Relaxed structures from a DFT study of interstitial O at the Σ5 (210)[001] symmetric tilt grain boundary in L12 Al3Sc

They can include metastable forms and reference structures, such as a clean host or a free molecule. Learned potentials proposed many of the starting structures, and made any amorphous part.

A slab (Al126OSc42), relaxed in r2SCAN with the first 24 atoms held:
169
Lattice="12.2598 0 0 0 9.1379 0 0 0 38.92" pbc="T T F"
Al 0.001 6.84 17.536
Al 4.088 6.84 17.536
Al 8.174 6.84 17.536
Al 2.044 8.568 18.208
Al 6.131 8.568 18.208
Al 10.217 8.568 18.208
Sc 0.001 3.914 18.576
Sc 4.088 3.914 18.576
Sc 8.174 3.914 18.576
Al 2.044 6.105 19.265
Al 6.131 6.105 19.265
Al 10.217 6.105 19.265
Al 2.044 1.536 19.653
Al 6.131 1.536 19.653
Al 10.217 1.536 19.653
Sc 0.001 8.483 20.342
Sc 4.088 8.483 20.342
Sc 8.174 8.483 20.342
Al 2.044 3.999 20.71
Al 6.131 3.999 20.71
Al 10.217 3.999 20.71
Al 0.001 2.271 21.382
Al 4.088 2.271 21.382
Al 8.174 2.271 21.382
Al 6.507 7.501 6.282
Al 10.29 7.645 6.479
Al 1.844 7.671 6.485
Sc 3.952 0.484 7.207
Sc 8.339 0.462 7.237
Sc 12.231 0.485 7.299
Al 6.172 5.013 7.362
Al 1.993 5.128 7.449
Al 10.241 5.098 7.465
O 5.114 7.955 7.478
Al 6.158 2.26 8.184
Al 3.964 6.72 8.194
Al 8.271 6.809 8.198
Al 12.234 6.812 8.207
Al 2.001 2.321 8.293
Al 10.239 2.329 8.291
Al 6.13 8.671 9.005
Al 2.024 8.628 9.126
Sc 4.085 4.115 9.2
Sc 8.185 4.112 9.241
Al 10.24 8.643 9.151
Sc 0.005 4.124 9.271
Al 4.1 1.356 10.001
Al 8.185 1.375 10.024
Al 12.255 1.376 10.071
Al 6.117 5.949 10.075
Al 2.038 5.953 10.146
Al 10.217 5.963 10.136
Al 2.05 3.195 11.018
Al 6.122 3.186 10.984
Al 10.213 3.199 11.031
Sc 4.086 7.784 11.031
Sc 8.153 7.795 10.998
Sc 0.005 7.787 11.051
Al 2.047 0.478 11.908
Al 6.131 0.471 11.897
Al 10.212 0.47 11.919
Al 4.092 5.032 11.937
Al 8.168 5.051 11.948
Al 0 5.045 11.972
Sc 0.002 2.301 12.85
Sc 4.093 2.29 12.828
Sc 8.166 2.304 12.835
Al 6.129 6.864 12.842
Al 2.047 6.862 12.869
Al 10.209 6.866 12.862
Al 2.048 4.125 13.802
Al 6.127 4.125 13.79
Al 10.212 4.129 13.801
Al 4.09 8.695 13.765
Al 8.168 8.696 13.759
Al 12.257 8.696 13.776
Al 2.047 1.37 14.646
Al 6.129 1.368 14.641
Al 10.211 1.371 14.646
Sc 0 5.964 14.725
Sc 4.09 5.964 14.714
Sc 8.165 5.965 14.716
Al 0.001 3.234 15.623
Al 4.088 3.231 15.615
Al 8.17 3.233 15.617
Al 2.045 7.779 15.589
Al 6.128 7.783 15.582
Al 10.211 7.78 15.587
Sc 0 0.468 16.507
Sc 4.089 0.467 16.505
Sc 8.172 0.468 16.505
Al 2.045 5.037 16.596
Al 6.129 5.038 16.594
Al 10.214 5.038 16.596
Al 2.046 2.37 17.192
Al 6.13 2.369 17.192
Al 10.215 2.37 17.193
Al 2.043 6.939 21.726
Al 6.13 6.939 21.726
Al 10.217 6.939 21.726
Al 2.042 0.468 22.322
Al 6.129 0.469 22.322
Al 10.216 0.468 22.322
Sc 0 5.036 22.412
Sc 4.086 5.037 22.412
Sc 8.173 5.036 22.412
Al 2.041 3.212 23.332
Al 6.128 3.212 23.332
Al 10.214 3.213 23.332
Al -0.001 7.802 23.299
Al 4.086 7.802 23.299
Al 8.173 7.801 23.299
Sc 4.084 1.396 24.197
Sc 8.171 1.396 24.198
Sc 12.258 1.396 24.198
Al 2.04 5.939 24.273
Al 6.127 5.939 24.273
Al 10.214 5.939 24.274
Al 2.041 8.698 25.119
Al 6.128 8.698 25.119
Al 10.215 8.698 25.119
Al 4.084 4.127 25.152
Al 8.17 4.127 25.153
Al 12.257 4.127 25.153
Al 2.041 2.298 26.059
Al 6.128 2.298 26.059
Al 10.214 2.298 26.059
Sc 4.084 6.869 26.079
Sc 8.171 6.869 26.08
Sc 12.257 6.869 26.08
Al 4.083 0.478 26.966
Al 8.17 0.478 26.966
Al 12.257 0.478 26.966
Al 2.041 5.047 27.012
Al 6.127 5.047 27.012
Al 10.214 5.047 27.012
Sc 4.083 3.221 27.9
Sc 8.17 3.221 27.9
Sc 12.256 3.221 27.901
Al 2.04 7.769 27.904
Al 6.127 7.769 27.903
Al 10.214 7.769 27.904
Al 2.039 1.398 28.791
Al 6.126 1.398 28.791
Al 10.213 1.398 28.791
Al 4.083 5.949 28.881
Al 8.17 5.949 28.881
Al 12.257 5.949 28.881
Sc 4.083 8.7 29.679
Sc 8.17 8.7 29.679
Sc 12.256 8.7 29.68
Al 2.04 4.09 29.799
Al 6.126 4.09 29.799
Al 10.213 4.09 29.799
Al 2.041 6.88 30.651
Al 6.128 6.88 30.651
Al 10.214 6.88 30.651
Al 4.082 2.243 30.806
Al 8.169 2.243 30.806
Al 12.256 2.243 30.807
Al 2.038 0.565 31.439
Al 6.124 0.565 31.439
Al 10.211 0.565 31.439
Sc 4.083 5.034 31.645
Sc 8.169 5.034 31.645
Sc 12.256 5.034 31.645
Al 2.038 3.152 32.426
Al 6.125 3.152 32.426
Al 10.211 3.152 32.426
